Relaxed surfaces of ZrNbSi (Pnma)

Miller indices refer to the conventional cell with roughly a = 7.0 Å, b = 3.6 Å, c = 8.5 Å. A slab's termination, or an adsorbate's site, needn't be the most stable one. Unless it was free, the lattice is the bulk crystal's, which may come from another functional.

A (101) slab with N added as an adsorbate (1 N, 16 Nb, 16 Si and 16 Zr atoms), relaxed in RPBE with the first 24 atoms held:
49
Lattice="7.3307 0 0 0 11.0826 0 0 0 24.6632" pbc="T T F"
Si 0.916 8.686 6.287
Si 4.582 8.686 6.287
Zr 2.749 10.707 6.498
Zr 6.414 10.707 6.498
Zr 0.916 5.7 6.936
Zr 4.582 5.7 6.936
Nb 2.749 3.189 7.282
Nb 6.414 3.189 7.282
Si 0.916 1.278 7.764
Si 4.582 1.278 7.764
Nb 2.749 7.808 7.954
Nb 6.414 7.808 7.954
Nb 0.916 9.839 8.802
Nb 4.582 9.839 8.802
Si 2.749 5.313 8.987
Si 6.414 5.313 8.987
Nb 0.916 3.487 9.341
Nb 4.582 3.487 9.341
Zr 2.749 0.918 9.939
Zr 6.414 0.918 9.939
Zr 0.916 6.828 10.409
Zr 4.582 6.828 10.409
Si 2.749 8.995 10.475
Si 6.414 8.995 10.475
Si 0.902 2.093 11.673
Si 4.596 2.093 11.673
Zr 2.749 4.25 11.755
Zr 6.414 4.27 11.771
Zr 0.896 10.144 12.226
Zr 4.602 10.144 12.226
Nb 2.749 7.612 12.783
Nb 6.414 7.573 12.835
Si 0.936 5.8 13.22
Si 4.562 5.8 13.22
Nb 6.414 1.223 13.35
Nb 2.749 1.259 13.328
Nb 0.883 3.243 14.196
Nb 4.615 3.243 14.196
Si 2.749 9.895 14.278
Si 6.414 9.72 14.468
Nb 1.181 7.914 15.056
Nb 4.317 7.914 15.056
Zr 6.414 5.386 15.188
Zr 2.749 5.296 15.289
Zr 0.907 0.361 15.655
Zr 4.591 0.361 15.655
Si 2.749 2.378 15.858
Si 6.414 2.369 15.887
N 2.749 7.221 16.132

A (210) slab with H added as an adsorbate (1 H, 16 Nb, 16 Si and 16 Zr atoms), relaxed in RPBE with the first 24 atoms held:
49
Lattice="8.5507 0 0 0 10.171 0 0 0 23.909" pbc="T T F"
Si 3.149 2.951 6.229
Si 1.127 8.036 6.229
Zr 2.742 0.197 6.661
Zr 1.534 5.282 6.661
Nb 0.548 2.364 6.905
Nb 3.728 7.449 6.905
Nb 4.705 5.014 6.985
Nb 8.121 10.1 6.985
Zr 5.609 2.037 7.383
Si 7.328 4.318 7.384
Zr 7.217 7.122 7.383
Si 5.498 9.403 7.384
Si 1.201 0.584 8.88
Si 3.074 5.669 8.88
Zr 2.837 2.877 9.047
Zr 1.439 7.963 9.047
Nb 8.017 2.457 9.435
Nb 0.489 5.061 9.389
Nb 4.809 7.542 9.435
Nb 3.787 10.147 9.389
Zr 5.712 4.66 9.791
Zr 7.114 9.746 9.791
Si 5.447 1.872 10.102
Si 7.379 6.957 10.102
Si 1.174 3.215 11.321
Si 3.105 8.301 11.302
Zr 1.438 0.428 11.615
Zr 2.838 5.514 11.615
Nb 4.773 0.024 12.022
Nb 3.744 2.621 11.985
Nb 8.054 5.106 12.02
Nb 0.532 7.713 11.969
Zr 7.118 2.204 12.342
Zr 5.717 7.299 12.359
Si 7.361 9.589 12.529
Si 5.46 4.499 12.551
Si 3.061 0.744 13.999
Si 1.229 5.87 13.987
Zr 2.937 8.143 14.017
Zr 1.384 3.061 14.056
Nb 0.448 0.048 14.424
Nb 3.829 5.181 14.449
Nb 4.818 2.668 14.542
Nb 7.998 7.799 14.5
Zr 7.003 4.86 14.748
Zr 5.829 9.948 14.748
Si 7.419 2.109 15.138
Si 5.378 7.202 15.169
H 3.147 3.534 15.346

A (210) slab with H added as an adsorbate (1 H, 16 Nb, 16 Si and 16 Zr atoms), relaxed in RPBE with the first 24 atoms held:
49
Lattice="8.5507 0 0 0 10.171 0 0 0 23.909" pbc="T T F"
Si 3.149 2.951 6.229
Si 1.127 8.036 6.229
Zr 2.742 0.197 6.661
Zr 1.534 5.282 6.661
Nb 0.548 2.364 6.905
Nb 3.728 7.449 6.905
Nb 4.705 5.014 6.985
Nb 8.121 10.1 6.985
Zr 5.609 2.037 7.383
Si 7.328 4.318 7.384
Zr 7.217 7.122 7.383
Si 5.498 9.403 7.384
Si 1.201 0.584 8.88
Si 3.074 5.669 8.88
Zr 2.837 2.877 9.047
Zr 1.439 7.963 9.047
Nb 8.017 2.457 9.435
Nb 0.489 5.061 9.389
Nb 4.809 7.542 9.435
Nb 3.787 10.147 9.389
Zr 5.712 4.66 9.791
Zr 7.114 9.746 9.791
Si 5.447 1.872 10.102
Si 7.379 6.957 10.102
Si 1.17 3.212 11.304
Si 3.102 8.307 11.312
Zr 1.432 0.432 11.621
Zr 2.831 5.513 11.615
Nb 4.764 0.03 12.03
Nb 3.744 2.633 11.967
Nb 8.054 5.105 12.017
Nb 0.534 7.708 11.974
Zr 7.112 2.211 12.362
Zr 5.712 7.296 12.356
Si 5.468 4.504 12.528
Si 7.366 9.599 12.549
Si 3.023 0.779 14.016
Zr 1.33 3.052 14.019
Si 1.198 5.849 14.016
Zr 2.927 8.138 14.032
Nb 3.817 5.138 14.418
Nb 0.432 0.107 14.488
Nb 4.812 2.708 14.489
Nb 7.963 7.764 14.486
Zr 7.006 4.879 14.746
Zr 5.822 9.944 14.78
Si 7.42 2.164 15.167
Si 5.377 7.173 15.16
H 7.725 9.321 15.692

A (210) slab with N added as an adsorbate (1 N, 16 Nb, 16 Si and 16 Zr atoms), relaxed in RPBE with the first 24 atoms held:
49
Lattice="8.5507 0 0 0 10.171 0 0 0 23.909" pbc="T T F"
Si 3.149 2.951 6.229
Si 1.127 8.036 6.229
Zr 2.742 0.197 6.661
Zr 1.534 5.282 6.661
Nb 0.548 2.364 6.905
Nb 3.728 7.449 6.905
Nb 4.705 5.014 6.985
Nb 8.121 10.1 6.985
Zr 5.609 2.037 7.383
Si 7.328 4.318 7.384
Zr 7.217 7.122 7.383
Si 5.498 9.403 7.384
Si 1.201 0.584 8.88
Si 3.074 5.669 8.88
Zr 2.837 2.877 9.047
Zr 1.439 7.963 9.047
Nb 8.017 2.457 9.435
Nb 0.489 5.061 9.389
Nb 4.809 7.542 9.435
Nb 3.787 10.147 9.389
Zr 5.712 4.66 9.791
Zr 7.114 9.746 9.791
Si 5.447 1.872 10.102
Si 7.379 6.957 10.102
Si 3.107 8.296 11.3
Si 1.169 3.213 11.362
Zr 1.435 0.43 11.606
Zr 2.827 5.514 11.601
Nb 3.743 2.606 11.949
Nb 4.792 0.012 12.011
Nb 8.043 5.109 12.016
Nb 0.53 7.717 11.952
Zr 7.12 2.206 12.361
Zr 5.703 7.284 12.364
Si 7.361 9.585 12.531
Si 5.436 4.488 12.583
Si 3.08 0.692 13.924
Si 1.216 5.898 13.918
Zr 2.91 8.165 14.017
Zr 1.51 3.06 14.224
Nb 0.448 0.023 14.432
Nb 3.802 5.262 14.511
Nb 8.012 7.804 14.509
Nb 4.78 2.635 14.567
Zr 6.999 4.863 14.747
Zr 5.832 9.931 14.763
Si 7.419 2.095 15.154
Si 5.414 7.236 15.204
N 3.203 3.584 15.377

A (210) slab (20 Nb, 20 Si and 20 Zr atoms), relaxed in r2SCAN:
60
Lattice="8.4981 0 0 0 10.1034 0 0 0 26.3741" pbc="T T F"
Si 1.121 0.502 7.478
Si 3.128 5.553 7.478
Zr 2.735 2.808 7.913
Zr 1.514 7.859 7.913
Nb 0.531 4.954 8.136
Nb 3.718 10.006 8.136
Nb 8.082 2.568 8.231
Nb 4.665 7.62 8.231
Si 5.474 1.864 8.643
Zr 5.583 4.652 8.611
Si 7.273 6.916 8.643
Zr 7.164 9.704 8.611
Si 1.198 3.207 10.113
Si 3.051 8.259 10.113
Zr 1.436 0.433 10.269
Zr 2.813 5.484 10.269
Nb 3.765 2.602 10.627
Nb 0.484 7.654 10.627
Nb 4.768 0.016 10.66
Nb 7.979 5.068 10.66
Zr 7.08 2.2 11.058
Zr 5.667 7.252 11.058
Si 5.421 4.489 11.312
Si 7.326 9.54 11.312
Si 3.082 0.767 12.541
Si 1.167 5.819 12.541
Zr 1.426 3.052 12.829
Zr 2.823 8.104 12.829
Nb 0.514 0.175 13.154
Nb 4.763 2.641 13.22
Nb 3.735 5.227 13.154
Nb 7.984 7.693 13.22
Zr 7.072 4.816 13.545
Zr 5.675 9.867 13.545
Si 7.331 2.049 13.833
Si 5.416 7.101 13.833
Si 3.077 3.379 15.062
Si 1.172 8.431 15.062
Zr 2.831 0.616 15.316
Zr 1.418 5.667 15.316
Nb 8.014 0.214 15.747
Nb 0.519 2.8 15.714
Nb 4.734 5.265 15.747
Nb 3.73 7.851 15.714
Zr 5.685 2.383 16.105
Zr 7.062 7.435 16.105
Si 7.3 4.66 16.261
Si 5.447 9.712 16.261
Si 1.225 0.952 17.731
Si 3.024 6.004 17.731
Zr 2.915 3.216 17.764
Zr 1.334 8.267 17.764
Nb 3.833 0.248 18.143
Nb 0.416 5.3 18.143
Nb 7.967 2.913 18.238
Nb 4.78 7.965 18.238
Zr 6.984 0.008 18.461
Zr 5.763 5.06 18.461
Si 5.37 2.314 18.896
Si 7.377 7.366 18.896

A (001) slab (8 Nb, 8 Si and 8 Zr atoms), relaxed in r2SCAN:
24
Lattice="3.6398 0 0 0 7.0061 0 0 0 30.5803" pbc="T T F"
Zr 0.91 3.784 7.718
Si 2.73 1.817 7.852
Nb 2.73 6.067 8.385
Nb 0.91 0.897 9.397
Si 0.91 5.278 10.091
Zr 2.73 3.221 10.386
Zr 2.73 6.685 11.717
Si 0.91 1.753 11.985
Nb 0.91 4.42 12.668
Nb 2.73 2.57 13.675
Si 2.73 5.232 14.342
Zr 0.91 0.311 14.588
Zr 0.91 3.815 15.992
Si 2.73 1.729 16.238
Nb 2.73 6.073 16.905
Nb 0.91 0.917 17.912
Si 0.91 5.257 18.596
Zr 2.73 3.182 18.863
Zr 2.73 6.724 20.195
Si 0.91 1.774 20.489
Nb 0.91 4.4 21.183
Nb 2.73 2.564 22.195
Si 2.73 5.32 22.728
Zr 0.91 0.281 22.862

A (102) slab (12 Nb, 12 Si and 12 Zr atoms), relaxed in r2SCAN with the first 12 atoms held:
36
Lattice="3.6398 0 0 0 16.3877 0 0 0 25.423" pbc="T T F"
Zr 0.91 3.948 11.133
Nb 2.73 6.36 11.525
Nb 0.91 8.444 11.617
Zr 2.73 10.856 12.009
Nb 2.73 1.681 12.485
Zr 2.73 14.585 12.615
Si 2.73 4.306 13.276
Si 0.91 12.519 13.288
Si 0.91 0.101 13.499
Si 2.73 8.275 13.487
Zr 0.91 6.209 14.16
Nb 0.91 2.726 14.29
Zr 0.91 14.479 7.704
Nb 2.73 0.404 7.948
Nb 0.91 2.424 8.013
Zr 2.73 4.716 8.522
Nb 2.73 12.208 8.791
Zr 2.73 8.61 9.195
Si 0.91 6.507 9.63
Si 2.73 14.757 9.71
Si 2.73 2.253 9.871
Si 0.91 10.545 9.854
Zr 0.91 0.241 10.528
Nb 0.91 13.126 10.629
Zr 0.91 9.897 14.763
Nb 2.73 12.286 15.119
Nb 0.91 14.45 15.292
Zr 2.73 0.491 15.703
Nb 2.73 7.67 16.148
Zr 2.73 4.198 16.272
Si 0.91 2.15 16.822
Si 2.73 10.262 16.866
Si 0.91 6.087 17.028
Si 2.73 14.154 17.101
Zr 0.91 12.195 17.569
Nb 0.91 8.709 17.892

A (112) slab (20 Nb, 20 Si and 20 Zr atoms), relaxed in r2SCAN:
60
Lattice="7.8952 0 0 3.3561 10.6746 0 0 0 26.7122" pbc="T T F"
Si 4.393 2.056 7.481
Nb 6.049 3.982 7.634
Si 11.031 10.205 7.688
Zr 1.794 1.377 8.019
Nb 2.927 7.654 8.234
Zr 8.029 6.62 8.316
Nb 5.356 8.863 8.254
Zr 8.274 10 8.373
Zr 3.211 4.444 8.669
Si 5.298 6.292 8.669
Si 8.412 3.849 8.777
Nb 6.78 1.736 8.903
Nb 4.349 2.144 10.111
Si 6.159 10.664 10.085
Si 9.31 8.258 10.25
Zr 3.5 10.102 10.485
Zr 6.335 4.581 10.643
Nb 9.161 5.68 10.759
Nb 3.768 6.951 10.756
Zr 6.61 8.013 10.896
Zr 1.505 2.516 11.104
Si 3.643 4.407 11.373
Nb 8.509 10.516 11.446
Si 6.718 1.932 11.507
Nb 2.694 0.17 12.692
Si 4.513 8.735 12.657
Si 7.633 6.261 12.805
Zr 9.718 8.164 13.032
Zr 4.634 2.652 13.261
Nb 2.077 4.998 13.35
Nb 7.496 3.722 13.363
Zr 4.939 6.068 13.451
Zr 7.75 0.556 13.68
Si 1.94 2.459 13.907
Nb 6.879 8.55 14.02
Si 8.416 10.659 14.056
Si 2.855 6.788 15.206
Si 5.93 4.313 15.339
Nb 4.42 8.879 15.266
Zr 8.068 6.204 15.608
Zr 2.963 0.707 15.816
Nb 5.805 1.769 15.956
Nb 8.308 3.04 15.953
Zr 3.239 4.139 16.069
Zr 9.429 9.292 16.227
Si 0.263 0.462 16.463
Nb 5.224 6.576 16.601
Si 6.77 8.73 16.627
Nb 2.793 6.984 17.809
Si 9.057 4.871 17.935
Si 4.275 2.428 18.043
Zr 6.362 4.276 18.043
Zr 4.655 9.394 18.34
Zr 1.544 2.1 18.396
Nb 6.646 1.066 18.479
Nb 7.573 10.532 18.458
Zr 7.779 7.343 18.693
Si 9.794 9.189 19.024
Nb 3.524 4.738 19.079
Si 5.18 6.664 19.232

A (103) slab (16 Nb, 16 Si and 16 Zr atoms), relaxed in r2SCAN:
48
Lattice="3.6398 0 0 0 22.6712 0 0 0 24.6278" pbc="T T F"
Si 2.73 1.176 7.6
Nb 2.73 17.151 7.625
Si 2.73 19.882 8.095
Nb 0.91 7.42 8.29
Zr 2.73 9.764 8.429
Zr 0.91 2.978 8.512
Nb 2.73 5.463 8.469
Zr 2.73 13.769 8.501
Zr 0.91 21.89 8.469
Si 0.91 15.777 8.87
Si 0.91 11.701 9.236
Nb 0.91 18.446 9.193
Si 2.73 7.533 10.15
Nb 2.73 0.958 10.201
Si 2.73 3.686 10.522
Nb 0.91 13.958 10.834
Zr 2.73 16.456 10.888
Zr 2.73 20.254 10.95
Zr 0.91 5.659 11.106
Zr 0.91 9.38 11.12
Nb 2.73 11.812 11.12
Si 0.91 22.256 11.446
Nb 0.91 2.314 11.79
Si 0.91 18.303 11.908
Si 2.73 14.049 12.719
Nb 2.73 7.367 12.838
Si 2.73 10.096 13.181
Zr 2.73 0.301 13.508
Zr 2.73 4.022 13.522
Nb 0.91 20.539 13.508
Zr 0.91 12.098 13.678
Zr 0.91 15.896 13.74
Nb 2.73 18.394 13.793
Si 0.91 5.994 14.106
Nb 0.91 8.723 14.427
Si 0.91 2.147 14.478
Nb 2.73 13.906 15.434
Si 2.73 20.651 15.392
Si 2.73 16.575 15.758
Zr 2.73 6.703 16.116
Zr 0.91 18.582 16.127
Nb 0.91 4.218 16.159
Zr 2.73 10.462 16.159
Zr 0.91 22.588 16.199
Nb 2.73 2.261 16.337
Si 0.91 12.469 16.533
Si 0.91 8.505 17.028
Nb 0.91 15.201 17.003

A (201) slab (16 Nb, 16 Si and 16 Zr atoms), relaxed in r2SCAN:
48
Lattice="3.6398 0 0 0 18.3835 0 0 0 27.0303" pbc="T T F"
Si 0.91 2.061 7.59
Nb 2.73 4.034 7.646
Nb 0.91 17.88 7.74
Zr 0.91 6.569 8.011
Si 0.91 9.673 8.236
Zr 0.91 14.612 8.584
Zr 2.73 11.626 8.979
Si 2.73 16.666 9.088
Zr 2.73 1.126 9.486
Nb 2.73 8.347 9.538
Nb 0.91 3.8 9.666
Si 2.73 5.654 9.835
Si 0.91 12.659 10.775
Nb 2.73 14.568 10.809
Nb 0.91 9.999 10.94
Zr 0.91 17.202 11.127
Si 0.91 1.783 11.489
Zr 0.91 6.688 11.627
Zr 2.73 3.835 12.155
Si 2.73 8.729 12.301
Zr 2.73 11.725 12.71
Nb 2.73 0.503 12.859
Nb 0.91 14.331 12.925
Si 2.73 16.191 13.048
Si 0.91 4.862 13.982
Nb 2.73 6.723 14.106
Nb 0.91 2.167 14.171
Zr 0.91 9.328 14.32
Si 0.91 12.325 14.729
Zr 0.91 17.218 14.876
Zr 2.73 14.365 15.404
Si 2.73 0.887 15.541
Zr 2.73 3.851 15.903
Nb 2.73 11.055 16.09
Nb 0.91 6.486 16.221
Si 2.73 8.394 16.255
Si 0.91 15.4 17.195
Nb 2.73 17.253 17.364
Zr 0.91 1.544 17.545
Nb 0.91 12.706 17.492
Si 0.91 4.387 17.942
Zr 0.91 9.427 18.052
Zr 2.73 6.442 18.446
Si 2.73 11.38 18.794
Zr 2.73 14.485 19.02
Nb 2.73 3.174 19.29
Si 2.73 0.609 19.44
Nb 0.91 17.019 19.384

A (110) slab (16 Nb, 16 Si and 16 Zr atoms), relaxed in r2SCAN:
48
Lattice="7.8952 0 0 0 8.4981 0 0 0 27.622" pbc="T T F"
Zr 6.417 2.832 7.773
Nb 6.69 8.008 7.982
Si 3.749 3.126 8.112
Si 7.551 5.427 8.148
Nb 4.485 0.484 8.523
Zr 4.943 5.603 8.925
Zr 1.576 1.484 9.198
Nb 1.974 4.697 9.257
Si 2.826 7.247 9.69
Si 6.774 1.196 9.871
Nb 7.469 3.746 10.217
Zr 0.112 7.08 10.43
Zr 4.652 2.821 10.753
Nb 5.173 7.991 10.995
Si 1.969 3.099 11.369
Si 5.915 5.445 11.452
Nb 2.698 0.495 11.729
Zr 3.228 5.672 12.022
Zr 7.771 1.434 12.387
Nb 0.391 4.759 12.629
Si 5.06 1.181 13.002
Si 1.14 7.325 12.995
Nb 5.83 3.741 13.409
Zr 6.35 7.085 13.681
Zr 2.976 2.835 13.941
Nb 3.496 7.99 14.213
Si 0.291 3.076 14.627
Si 4.266 5.43 14.62
Nb 1.04 0.51 14.993
Zr 1.554 5.683 15.235
Zr 6.098 1.423 15.6
Nb 6.627 4.744 15.893
Si 3.411 1.196 16.17
Si 7.357 7.348 16.253
Nb 4.153 3.742 16.627
Zr 4.674 7.07 16.869
Zr 1.318 2.831 17.193
Nb 1.857 7.995 17.405
Si 2.551 5.445 17.751
Si 6.5 2.998 17.932
Nb 7.352 0.448 18.365
Zr 7.75 5.733 18.424
Zr 4.383 1.354 18.697
Nb 4.84 4.733 19.099
Si 1.774 1.178 19.475
Si 5.576 7.375 19.51
Nb 2.635 3.759 19.64
Zr 2.909 7.081 19.849
